Relaxed structures from a DFT study of Y on Ru's site at the coherent twin boundary on (10-12) in Ru (P63/mmc)

They can include metastable forms and reference structures, such as a clean host or a free molecule. Learned potentials proposed many of the starting structures, and made any amorphous part.

A guest at one site (Ru263Y), relaxed in r2SCAN:
264
Lattice="8.1128 -6.3332 0 8.1128 6.3332 0 0 0 34.8499" pbc="T T T"
Ru 8.113 5.84 0.427
Ru 2.689 -0.389 0.458
Ru 5.406 -0.384 0.462
Ru 8.113 -0.418 0.465
Ru 10.82 -0.384 0.462
Ru 13.536 -0.389 0.458
Ru 5.319 -4.149 0.983
Y 8.113 -4.142 0.987
Ru 10.906 -4.149 0.983
Ru 5.406 2.195 0.974
Ru 8.113 2.177 0.978
Ru 10.819 2.195 0.974
Ru 4.047 -2.128 2.034
Ru 12.179 -2.128 2.034
Ru 6.765 4.182 2.018
Ru 9.461 4.182 2.018
Ru 6.705 -2.053 2.07
Ru 9.52 -2.053 2.07
Ru 1.4 0.401 2.616
Ru 14.826 0.401 2.616
Ru 4.05 0.459 2.568
Ru 6.77 0.486 2.569
Ru 9.456 0.486 2.569
Ru 12.175 0.459 2.568
Ru 5.428 -3.851 3.617
Ru 10.798 -3.851 3.617
Ru 5.402 2.475 3.63
Ru 8.113 2.475 3.623
Ru 10.823 2.475 3.63
Ru 8.113 -3.838 3.733
Ru 2.695 -1.274 4.133
Ru 5.398 -1.263 4.149
Ru 8.113 -1.268 4.114
Ru 10.828 -1.263 4.149
Ru 13.531 -1.274 4.133
Ru 8.113 5.068 4.121
Ru 1.355 0.728 5.221
Ru 4.051 0.727 5.207
Ru 6.758 0.726 5.202
Ru 9.468 0.726 5.202
Ru 12.175 0.727 5.207
Ru 14.871 0.728 5.221
Ru 4.059 -3.028 5.733
Ru 12.167 -3.028 5.733
Ru 6.759 3.301 5.739
Ru 9.466 3.301 5.739
Ru 6.745 -3.017 5.767
Ru 9.48 -3.017 5.767
Ru 2.706 -1.043 6.714
Ru 5.405 -1.027 6.705
Ru 8.113 -1.025 6.707
Ru 10.82 -1.027 6.705
Ru 13.52 -1.043 6.714
Ru 8.113 5.296 6.705
Ru 5.408 1.705 7.347
Ru 8.113 1.686 7.332
Ru 10.817 1.705 7.347
Ru 8.113 -4.631 7.353
Ru 2.705 1.695 7.353
Ru 13.521 1.695 7.353
Ru 4.056 -2.74 8.657
Ru 6.76 -2.739 8.662
Ru 9.466 -2.739 8.662
Ru 12.17 -2.74 8.657
Ru 1.35 -0.154 8.652
Ru 4.06 -0.152 8.655
Ru 6.754 -0.15 8.655
Ru 9.472 -0.15 8.655
Ru 12.166 -0.152 8.655
Ru 14.876 -0.154 8.652
Ru 6.762 3.591 8.659
Ru 9.464 3.591 8.659
Ru 8.113 -4.636 9.966
Ru 2.703 1.696 9.967
Ru 5.408 1.699 9.961
Ru 8.113 1.691 9.965
Ru 10.817 1.699 9.961
Ru 13.523 1.696 9.967
Ru 2.704 -1.034 10.599
Ru 5.408 -1.033 10.603
Ru 8.113 -1.03 10.598
Ru 10.817 -1.033 10.603
Ru 13.521 -1.034 10.599
Ru 8.113 5.302 10.601
Ru 4.056 -3.029 11.569
Ru 6.761 -3.029 11.57
Ru 9.465 -3.029 11.57
Ru 12.169 -3.029 11.569
Ru 6.761 3.304 11.567
Ru 9.464 3.304 11.567
Ru 1.352 0.722 12.1
Ru 4.056 0.722 12.1
Ru 6.761 0.723 12.1
Ru 9.465 0.723 12.1
Ru 12.169 0.722 12.1
Ru 14.873 0.722 12.1
Ru 2.704 -1.268 13.176
Ru 5.409 -1.268 13.177
Ru 8.113 -1.268 13.177
Ru 10.817 -1.268 13.177
Ru 13.521 -1.268 13.176
Ru 8.113 5.064 13.177
Ru 5.408 -3.858 13.672
Ru 8.113 -3.857 13.67
Ru 10.817 -3.858 13.672
Ru 5.409 2.476 13.67
Ru 8.113 2.476 13.67
Ru 10.817 2.476 13.67
Ru 1.352 0.457 14.727
Ru 4.056 0.456 14.727
Ru 6.761 0.457 14.726
Ru 9.465 0.457 14.726
Ru 12.169 0.456 14.727
Ru 14.873 0.457 14.727
Ru 4.056 -2.137 15.266
Ru 6.761 -2.137 15.267
Ru 9.465 -2.137 15.267
Ru 12.169 -2.137 15.266
Ru 6.761 4.196 15.266
Ru 9.465 4.196 15.266
Ru 5.408 -4.145 16.302
Ru 8.113 -4.146 16.303
Ru 10.817 -4.145 16.302
Ru 5.409 2.188 16.302
Ru 8.113 2.188 16.302
Ru 10.817 2.188 16.302
Ru 2.704 -0.397 16.821
Ru 5.408 -0.396 16.82
Ru 8.113 -0.397 16.821
Ru 10.817 -0.396 16.82
Ru 13.521 -0.397 16.821
Ru 8.113 5.937 16.82
Ru 4.056 -2.417 17.886
Ru 6.76 -2.417 17.886
Ru 9.465 -2.417 17.886
Ru 12.169 -2.417 17.886
Ru 6.761 3.916 17.886
Ru 9.465 3.916 17.886
Ru 6.761 -5.001 18.404
Ru 9.465 -5.001 18.404
Ru 4.056 1.332 18.404
Ru 6.76 1.332 18.404
Ru 9.465 1.332 18.404
Ru 12.169 1.332 18.404
Ru 2.704 -0.676 19.44
Ru 5.409 -0.677 19.44
Ru 8.113 -0.676 19.44
Ru 10.817 -0.677 19.44
Ru 13.522 -0.676 19.44
Ru 8.113 5.656 19.44
Ru 5.408 -3.27 19.98
Ru 8.113 -3.27 19.98
Ru 10.817 -3.27 19.98
Ru 5.409 3.063 19.98
Ru 8.113 3.063 19.98
Ru 10.817 3.063 19.98
Ru 1.352 1.044 21.036
Ru 4.057 1.044 21.036
Ru 6.76 1.044 21.036
Ru 9.465 1.044 21.036
Ru 12.169 1.044 21.036
Ru 14.874 1.044 21.036
Ru 4.056 -1.545 21.53
Ru 6.761 -1.545 21.53
Ru 9.465 -1.545 21.53
Ru 12.169 -1.545 21.53
Ru 6.761 4.788 21.53
Ru 9.465 4.788 21.53
Ru 5.409 -3.536 22.608
Ru 8.113 -3.535 22.607
Ru 10.817 -3.536 22.608
Ru 5.408 2.798 22.607
Ru 8.113 2.797 22.608
Ru 10.817 2.798 22.607
Ru 8.113 -6.117 23.138
Ru 2.705 0.217 23.136
Ru 5.409 0.216 23.138
Ru 8.113 0.216 23.136
Ru 10.817 0.216 23.138
Ru 13.521 0.217 23.136
Ru 4.057 -1.78 24.106
Ru 6.76 -1.781 24.105
Ru 9.465 -1.781 24.105
Ru 12.169 -1.78 24.106
Ru 6.76 4.553 24.105
Ru 9.465 4.553 24.105
Ru 6.761 -4.513 24.745
Ru 9.465 -4.513 24.745
Ru 4.056 1.82 24.745
Ru 6.761 1.819 24.745
Ru 9.465 1.819 24.745
Ru 12.169 1.82 24.745
Ru 5.409 -2.663 26.051
Ru 8.113 -2.66 26.051
Ru 10.816 -2.663 26.051
Ru 2.704 -0.072 26.057
Ru 5.41 -0.075 26.05
Ru 8.113 -0.067 26.061
Ru 10.816 -0.075 26.05
Ru 13.522 -0.072 26.057
Ru 5.41 3.671 26.051
Ru 8.113 3.671 26.051
Ru 10.816 3.671 26.051
Ru 8.113 6.26 26.051
Ru 6.762 -4.514 27.36
Ru 9.464 -4.514 27.36
Ru 4.058 1.82 27.36
Ru 6.762 1.819 27.359
Ru 9.464 1.819 27.359
Ru 12.167 1.82 27.36
Ru 4.055 -1.789 27.996
Ru 6.761 -1.787 28.001
Ru 9.464 -1.787 28.001
Ru 12.17 -1.789 27.996
Ru 6.762 4.543 27.999
Ru 9.464 4.543 27.999
Ru 8.113 -6.12 28.968
Ru 2.708 0.209 28.958
Ru 5.409 0.209 28.97
Ru 8.113 0.212 28.964
Ru 10.817 0.209 28.97
Ru 13.517 0.209 28.958
Ru 5.409 -3.536 29.494
Ru 8.113 -3.539 29.502
Ru 10.817 -3.536 29.494
Ru 5.41 2.788 29.5
Ru 8.113 2.801 29.509
Ru 10.816 2.788 29.5
Ru 4.055 -1.55 30.568
Ru 12.17 -1.55 30.568
Ru 6.761 -1.55 30.577
Ru 9.464 -1.55 30.577
Ru 6.76 4.782 30.577
Ru 9.466 4.782 30.577
Ru 1.351 1.037 31.046
Ru 14.875 1.037 31.046
Ru 4.06 1.037 31.071
Ru 6.758 1.04 31.068
Ru 9.468 1.04 31.068
Ru 12.166 1.037 31.071
Ru 5.403 -3.28 32.117
Ru 8.113 -3.283 32.15
Ru 10.823 -3.28 32.117
Ru 5.409 3.06 32.14
Ru 8.113 3.053 32.129
Ru 10.816 3.06 32.14
Ru 2.715 -0.7 32.659
Ru 5.404 -0.68 32.673
Ru 8.113 -0.685 32.675
Ru 10.822 -0.68 32.673
Ru 13.511 -0.7 32.659
Ru 8.113 5.659 32.68
Ru 6.714 -5.041 33.633
Ru 9.512 -5.041 33.633
Ru 4.059 1.324 33.702
Ru 6.765 1.323 33.714
Ru 9.46 1.323 33.714
Ru 12.167 1.324 33.702
Ru 4.059 -2.42 34.24
Ru 6.72 -2.363 34.185
Ru 9.505 -2.363 34.185
Ru 12.166 -2.42 34.24
Ru 6.757 3.895 34.224
Ru 9.469 3.895 34.224

A guest at one site (Ru263Y), relaxed in r2SCAN:
264
Lattice="8.1128 -6.3332 0 8.1128 6.3332 0 0 0 34.8499" pbc="T T T"
Ru 2.707 -0.405 0.467
Ru 5.317 -0.398 0.457
Y 8.113 -0.401 0.458
Ru 10.909 -0.398 0.457
Ru 13.518 -0.405 0.467
Ru 8.113 5.943 0.463
Ru 5.404 -4.161 0.978
Ru 10.822 -4.161 0.978
Ru 8.113 -4.13 0.976
Ru 5.427 2.176 0.984
Ru 10.799 2.176 0.984
Ru 8.113 2.288 1.011
Ru 4.058 -2.14 2.02
Ru 12.167 -2.14 2.02
Ru 6.754 4.217 2.042
Ru 9.471 4.217 2.042
Ru 6.718 -2.199 2.079
Ru 9.508 -2.199 2.079
Ru 1.345 0.464 2.568
Ru 4.054 0.462 2.58
Ru 12.172 0.462 2.58
Ru 14.881 0.464 2.568
Ru 6.709 0.499 2.651
Ru 9.516 0.499 2.651
Ru 5.404 -3.856 3.631
Ru 10.821 -3.856 3.631
Ru 8.113 -3.85 3.629
Ru 5.397 2.496 3.643
Ru 8.113 2.469 3.622
Ru 10.829 2.496 3.643
Ru 2.704 -1.265 4.119
Ru 5.404 -1.262 4.139
Ru 8.113 -1.254 4.105
Ru 10.821 -1.262 4.139
Ru 13.522 -1.265 4.119
Ru 8.113 5.072 4.126
Ru 1.355 0.721 5.211
Ru 4.054 0.727 5.21
Ru 6.76 0.725 5.234
Ru 9.466 0.725 5.234
Ru 12.172 0.727 5.21
Ru 14.871 0.721 5.211
Ru 4.055 -3.027 5.748
Ru 6.762 -3.028 5.737
Ru 9.464 -3.028 5.737
Ru 12.17 -3.027 5.748
Ru 6.757 3.306 5.737
Ru 9.468 3.306 5.737
Ru 2.704 -1.026 6.705
Ru 5.407 -1.041 6.713
Ru 8.113 -1.03 6.7
Ru 10.819 -1.041 6.713
Ru 13.522 -1.026 6.705
Ru 8.113 5.295 6.698
Ru 8.113 -4.629 7.346
Ru 2.703 1.701 7.344
Ru 8.113 1.699 7.342
Ru 13.523 1.701 7.344
Ru 5.405 1.707 7.353
Ru 10.82 1.707 7.353
Ru 4.058 -2.739 8.665
Ru 6.759 -2.741 8.656
Ru 9.467 -2.741 8.656
Ru 12.167 -2.739 8.665
Ru 1.349 -0.151 8.653
Ru 4.058 -0.151 8.654
Ru 6.761 -0.152 8.653
Ru 9.465 -0.152 8.653
Ru 12.168 -0.151 8.654
Ru 14.877 -0.151 8.653
Ru 6.759 3.595 8.664
Ru 9.466 3.595 8.664
Ru 8.113 -4.634 9.958
Ru 2.703 1.695 9.964
Ru 5.409 1.697 9.963
Ru 8.113 1.696 9.961
Ru 10.817 1.697 9.963
Ru 13.522 1.695 9.964
Ru 2.703 -1.032 10.599
Ru 5.409 -1.032 10.6
Ru 8.113 -1.032 10.6
Ru 10.817 -1.032 10.6
Ru 13.522 -1.032 10.599
Ru 8.113 5.3 10.6
Ru 4.057 -3.029 11.567
Ru 6.76 -3.029 11.568
Ru 9.465 -3.029 11.568
Ru 12.169 -3.029 11.567
Ru 6.761 3.304 11.568
Ru 9.464 3.304 11.568
Ru 1.351 0.723 12.099
Ru 4.057 0.723 12.099
Ru 6.761 0.722 12.099
Ru 9.464 0.722 12.099
Ru 12.169 0.723 12.099
Ru 14.874 0.723 12.099
Ru 2.704 -1.268 13.176
Ru 5.409 -1.268 13.175
Ru 8.113 -1.268 13.176
Ru 10.817 -1.268 13.175
Ru 13.521 -1.268 13.176
Ru 8.113 5.065 13.175
Ru 5.409 -3.858 13.67
Ru 8.113 -3.857 13.669
Ru 10.817 -3.858 13.67
Ru 5.408 2.476 13.669
Ru 8.113 2.475 13.67
Ru 10.817 2.476 13.669
Ru 1.352 0.456 14.726
Ru 4.056 0.457 14.726
Ru 6.761 0.457 14.726
Ru 9.465 0.457 14.726
Ru 12.169 0.457 14.726
Ru 14.873 0.456 14.726
Ru 4.056 -2.137 15.265
Ru 6.761 -2.137 15.266
Ru 9.465 -2.137 15.266
Ru 12.169 -2.137 15.265
Ru 6.761 4.196 15.265
Ru 9.465 4.196 15.265
Ru 5.409 -4.146 16.301
Ru 8.113 -4.146 16.302
Ru 10.817 -4.146 16.301
Ru 5.409 2.187 16.302
Ru 8.113 2.188 16.301
Ru 10.817 2.187 16.302
Ru 2.704 -0.397 16.82
Ru 5.408 -0.397 16.82
Ru 8.113 -0.397 16.82
Ru 10.817 -0.397 16.82
Ru 13.521 -0.397 16.82
Ru 8.113 5.936 16.82
Ru 4.057 -2.417 17.885
Ru 6.761 -2.418 17.885
Ru 9.465 -2.418 17.885
Ru 12.169 -2.417 17.885
Ru 6.761 3.916 17.885
Ru 9.465 3.916 17.885
Ru 6.761 -5.002 18.404
Ru 9.465 -5.002 18.404
Ru 4.056 1.331 18.403
Ru 6.761 1.331 18.404
Ru 9.465 1.331 18.404
Ru 12.169 1.331 18.403
Ru 2.704 -0.677 19.44
Ru 5.409 -0.678 19.44
Ru 8.113 -0.677 19.439
Ru 10.817 -0.678 19.44
Ru 13.521 -0.677 19.44
Ru 8.113 5.656 19.44
Ru 5.408 -3.271 19.979
Ru 8.113 -3.271 19.98
Ru 10.817 -3.271 19.979
Ru 5.408 3.062 19.979
Ru 8.113 3.062 19.979
Ru 10.817 3.062 19.979
Ru 1.352 1.043 21.036
Ru 4.057 1.043 21.035
Ru 6.761 1.043 21.035
Ru 9.465 1.043 21.035
Ru 12.169 1.043 21.035
Ru 14.874 1.043 21.036
Ru 4.056 -1.546 21.529
Ru 6.761 -1.546 21.529
Ru 9.465 -1.546 21.529
Ru 12.169 -1.546 21.529
Ru 6.761 4.787 21.529
Ru 9.465 4.787 21.529
Ru 5.408 -3.537 22.607
Ru 8.113 -3.537 22.606
Ru 10.817 -3.537 22.607
Ru 5.409 2.796 22.606
Ru 8.113 2.797 22.607
Ru 10.817 2.796 22.606
Ru 8.113 -6.119 23.139
Ru 2.705 0.214 23.137
Ru 5.409 0.215 23.137
Ru 8.113 0.215 23.136
Ru 10.817 0.215 23.137
Ru 13.521 0.214 23.137
Ru 4.057 -1.783 24.105
Ru 6.761 -1.781 24.105
Ru 9.465 -1.781 24.105
Ru 12.168 -1.783 24.105
Ru 6.761 4.551 24.105
Ru 9.465 4.551 24.105
Ru 6.759 -4.514 24.743
Ru 9.467 -4.514 24.743
Ru 4.056 1.82 24.742
Ru 6.761 1.82 24.743
Ru 9.465 1.82 24.743
Ru 12.169 1.82 24.742
Ru 8.113 -2.667 26.049
Ru 5.409 -0.074 26.05
Ru 10.816 -0.074 26.05
Ru 8.113 6.259 26.043
Ru 5.409 -2.663 26.051
Ru 10.816 -2.663 26.051
Ru 2.705 -0.072 26.055
Ru 8.113 -0.075 26.052
Ru 13.521 -0.072 26.055
Ru 5.409 3.672 26.052
Ru 8.113 3.672 26.052
Ru 10.817 3.672 26.052
Ru 6.76 -4.52 27.356
Ru 9.466 -4.52 27.356
Ru 4.056 1.82 27.36
Ru 6.76 1.819 27.359
Ru 9.465 1.819 27.359
Ru 12.17 1.82 27.36
Ru 4.057 -1.788 28.001
Ru 6.762 -1.783 27.993
Ru 9.464 -1.783 27.993
Ru 12.169 -1.788 28.001
Ru 6.763 4.551 27.997
Ru 9.463 4.551 27.997
Ru 8.113 -6.112 28.981
Ru 2.702 0.21 28.964
Ru 5.407 0.216 28.959
Ru 8.113 0.213 28.963
Ru 10.819 0.216 28.959
Ru 13.523 0.21 28.964
Ru 5.406 -3.541 29.501
Ru 8.113 -3.54 29.495
Ru 10.82 -3.541 29.501
Ru 5.406 2.799 29.493
Ru 8.113 2.797 29.502
Ru 10.819 2.799 29.493
Ru 4.058 -1.551 30.582
Ru 6.744 -1.561 30.559
Ru 9.481 -1.561 30.559
Ru 12.168 -1.551 30.582
Ru 6.758 4.789 30.572
Ru 9.467 4.789 30.572
Ru 1.353 1.041 31.076
Ru 4.06 1.034 31.07
Ru 6.756 1.036 31.058
Ru 9.47 1.036 31.058
Ru 12.166 1.034 31.07
Ru 14.872 1.041 31.076
Ru 5.396 -3.281 32.108
Ru 8.113 -3.269 32.139
Ru 10.83 -3.281 32.108
Ru 5.418 3.064 32.126
Ru 8.113 3.056 32.137
Ru 10.808 3.064 32.126
Ru 8.113 -0.695 32.572
Ru 2.708 -0.682 32.67
Ru 5.423 -0.687 32.688
Ru 10.803 -0.687 32.688
Ru 13.517 -0.682 32.67
Ru 8.113 5.65 32.677
Ru 6.77 -5.034 33.714
Ru 9.456 -5.034 33.714
Ru 4.059 1.324 33.718
Ru 12.167 1.324 33.718
Ru 6.714 1.382 33.666
Ru 9.512 1.382 33.666
Ru 6.712 -2.499 34.192
Ru 9.514 -2.499 34.192
Ru 4.048 -2.428 34.226
Ru 12.177 -2.428 34.226
Ru 6.764 3.927 34.246
Ru 9.461 3.927 34.246
